Relaxed structures: Na2BaSiSe4

In Na2BaSiSe4, every Ba atom was replaced by Ca, Sr or Pb. Each began in the structure of Na2BaSiSe4, and the atoms and the lattice relaxed within its symmetry.

Na2BaSiSe4 (I-42m), relaxed in HSE06 (VASP):
{"group": "I-42m", "cell": {"a": 7.445, "c": 8.152}, "sites": [["Ba", "2a", 0, 0, 0], ["Na", "4d", 0, 0.5, 0.25], ["Se", "8i", 0.1789, 0.1789, 0.3432], ["Si", "2b", 0, 0, 0.5]]}

Na2BaSiSe4 (I-42m), relaxed in PBEsol (GPAW):
{"group": "I-42m", "cell": {"a": 7.411, "c": 8.008}, "sites": [["Ba", "2a", 0, 0, 0], ["Na", "4d", 0, 0.5, 0.25], ["Se", "8i", 0.1817, 0.1817, 0.3415], ["Si", "2b", 0, 0, 0.5]]}

Na2BaSiSe4 (I-42m), relaxed in rVV10 (Quantum ESPRESSO):
{"group": "I-42m", "cell": {"a": 7.459, "c": 8.174}, "sites": [["Ba", "2a", 0, 0, 0], ["Na", "4d", 0, 0.5, 0.25], ["Se", "8i", 0.1833, 0.1833, 0.343], ["Si", "2b", 0, 0, 0.5]]}

Na2BaSiSe4 (I-42m), relaxed in WC (SIESTA):
{"group": "I-42m", "cell": {"a": 7.443, "c": 8.006}, "sites": [["Ba", "2a", 0, 0, 0], ["Na", "4d", 0, 0.5, 0.25], ["Se", "8i", 0.1828, 0.1828, 0.3397], ["Si", "2b", 0, 0, 0.5]]}

Na2CaSiSe4 (I-42m), unstable to distortion according to a learned potential, relaxed in HSE06 (VASP):
{"group": "I-42m", "cell": {"a": 7.646, "c": 7.274}, "sites": [["Ca", "2a", 0, 0, 0], ["Na", "4d", 0, 0.5, 0.25], ["Se", "8i", 0.1708, 0.1708, 0.3167], ["Si", "2b", 0, 0, 0.5]]}

Na2CaSiSe4 (I-42m), unstable to distortion according to a learned potential, relaxed in PBEsol (GPAW):
{"group": "I-42m", "cell": {"a": 7.585, "c": 7.172}, "sites": [["Ca", "2a", 0, 0, 0], ["Na", "4d", 0, 0.5, 0.25], ["Se", "8i", 0.1739, 0.1739, 0.3147], ["Si", "2b", 0, 0, 0.5]]}

Na2CaSiSe4 (I-42m), unstable to distortion according to a learned potential, relaxed in r2SCAN (VASP):
{"group": "I-42m", "cell": {"a": 7.6, "c": 7.288}, "sites": [["Ca", "2a", 0, 0, 0], ["Na", "4d", 0, 0.5, 0.25], ["Se", "8i", 0.1725, 0.1725, 0.3174], ["Si", "2b", 0, 0, 0.5]]}

Na2CaSiSe4 (I-42m), unstable to distortion according to a learned potential, relaxed in WC (SIESTA):
{"group": "I-42m", "cell": {"a": 7.623, "c": 7.185}, "sites": [["Ca", "2a", 0, 0, 0], ["Na", "4d", 0, 0.5, 0.25], ["Se", "8i", 0.1746, 0.1746, 0.3127], ["Si", "2b", 0, 0, 0.5]]}

Na2SrSiSe4 (I-42m), unstable to distortion according to a learned potential, relaxed in PBEsol (GPAW):
{"group": "I-42m", "cell": {"a": 7.463, "c": 7.594}, "sites": [["Na", "4d", 0, 0.5, 0.25], ["Se", "8i", 0.179, 0.179, 0.3299], ["Si", "2b", 0, 0, 0.5], ["Sr", "2a", 0, 0, 0]]}

Na2SrSiSe4 (I-42m), unstable to distortion according to a learned potential, relaxed in r2SCAN (VASP):
{"group": "I-42m", "cell": {"a": 7.462, "c": 7.748}, "sites": [["Na", "4d", 0, 0.5, 0.25], ["Se", "8i", 0.1782, 0.1782, 0.3331], ["Si", "2b", 0, 0, 0.5], ["Sr", "2a", 0, 0, 0]]}

Na2SrSiSe4 (I-42m), unstable to distortion according to a learned potential, relaxed in WC (SIESTA):
{"group": "I-42m", "cell": {"a": 7.501, "c": 7.604}, "sites": [["Na", "4d", 0, 0.5, 0.25], ["Se", "8i", 0.1799, 0.1799, 0.328], ["Si", "2b", 0, 0, 0.5], ["Sr", "2a", 0, 0, 0]]}

Na2PbSiSe4 (I-42m), unstable to distortion according to a learned potential, relaxed in HSE06 (VASP):
{"group": "I-42m", "cell": {"a": 7.63, "c": 7.496}, "sites": [["Na", "4d", 0, 0.5, 0.25], ["Pb", "2a", 0, 0, 0], ["Se", "8i", 0.1722, 0.1722, 0.3247], ["Si", "2b", 0, 0, 0.5]]}

Na2PbSiSe4 (I-42m), unstable to distortion according to a learned potential, relaxed in PBEsol (GPAW):
{"group": "I-42m", "cell": {"a": 7.574, "c": 7.378}, "sites": [["Na", "4d", 0, 0.5, 0.25], ["Pb", "2a", 0, 0, 0], ["Se", "8i", 0.1754, 0.1754, 0.3227], ["Si", "2b", 0, 0, 0.5]]}

Na2PbSiSe4 (I-42m), unstable to distortion according to a learned potential, relaxed in r2SCAN (VASP):
{"group": "I-42m", "cell": {"a": 7.595, "c": 7.512}, "sites": [["Na", "4d", 0, 0.5, 0.25], ["Pb", "2a", 0, 0, 0], ["Se", "8i", 0.1738, 0.1738, 0.3253], ["Si", "2b", 0, 0, 0.5]]}

Na2PbSiSe4 (I-42m), unstable to distortion according to a learned potential, relaxed in rVV10 (Quantum ESPRESSO):
{"group": "I-42m", "cell": {"a": 7.612, "c": 7.582}, "sites": [["Na", "4d", 0, 0.5, 0.25], ["Pb", "2a", 0, 0, 0], ["Se", "8i", 0.1771, 0.1771, 0.3256], ["Si", "2b", 0, 0, 0.5]]}

Na2PbSiSe4 (I-42m), unstable to distortion according to a learned potential, relaxed in WC (SIESTA):
{"group": "I-42m", "cell": {"a": 7.598, "c": 7.451}, "sites": [["Na", "4d", 0, 0.5, 0.25], ["Pb", "2a", 0, 0, 0], ["Se", "8i", 0.1766, 0.1766, 0.3224], ["Si", "2b", 0, 0, 0.5]]}

Na2PbSiSe4 (I-42m), held on the lattice of Na2BaSiSe4, relaxed in HSE06 (VASP):
{"group": "I-42m", "cell": {"a": 7.446, "c": 8.15}, "sites": [["Na", "4d", 0, 0.5, 0.25], ["Pb", "2a", 0, 0, 0], ["Se", "8i", 0.1731, 0.1731, 0.3323], ["Si", "2b", 0, 0, 0.5]]}

Na2PbSiSe4 (I-42m), held on the lattice of Na2BaSiSe4, relaxed in PBEsol (GPAW):
{"group": "I-42m", "cell": {"a": 7.411, "c": 8.008}, "sites": [["Na", "4d", 0, 0.5, 0.25], ["Pb", "2a", 0, 0, 0], ["Se", "8i", 0.1751, 0.1751, 0.329], ["Si", "2b", 0, 0, 0.5]]}

Na2PbSiSe4 (I-42m), held on the lattice of Na2BaSiSe4, relaxed in r2SCAN (VASP):
{"group": "I-42m", "cell": {"a": 7.417, "c": 8.168}, "sites": [["Na", "4d", 0, 0.5, 0.25], ["Pb", "2a", 0, 0, 0], ["Se", "8i", 0.175, 0.175, 0.3336], ["Si", "2b", 0, 0, 0.5]]}

Na2PbSiSe4 (I-42m), held on the lattice of Na2BaSiSe4, relaxed in WC (SIESTA):
{"group": "I-42m", "cell": {"a": 7.443, "c": 8.006}, "sites": [["Na", "4d", 0, 0.5, 0.25], ["Pb", "2a", 0, 0, 0], ["Se", "8i", 0.1768, 0.1768, 0.3282], ["Si", "2b", 0, 0, 0.5]]}
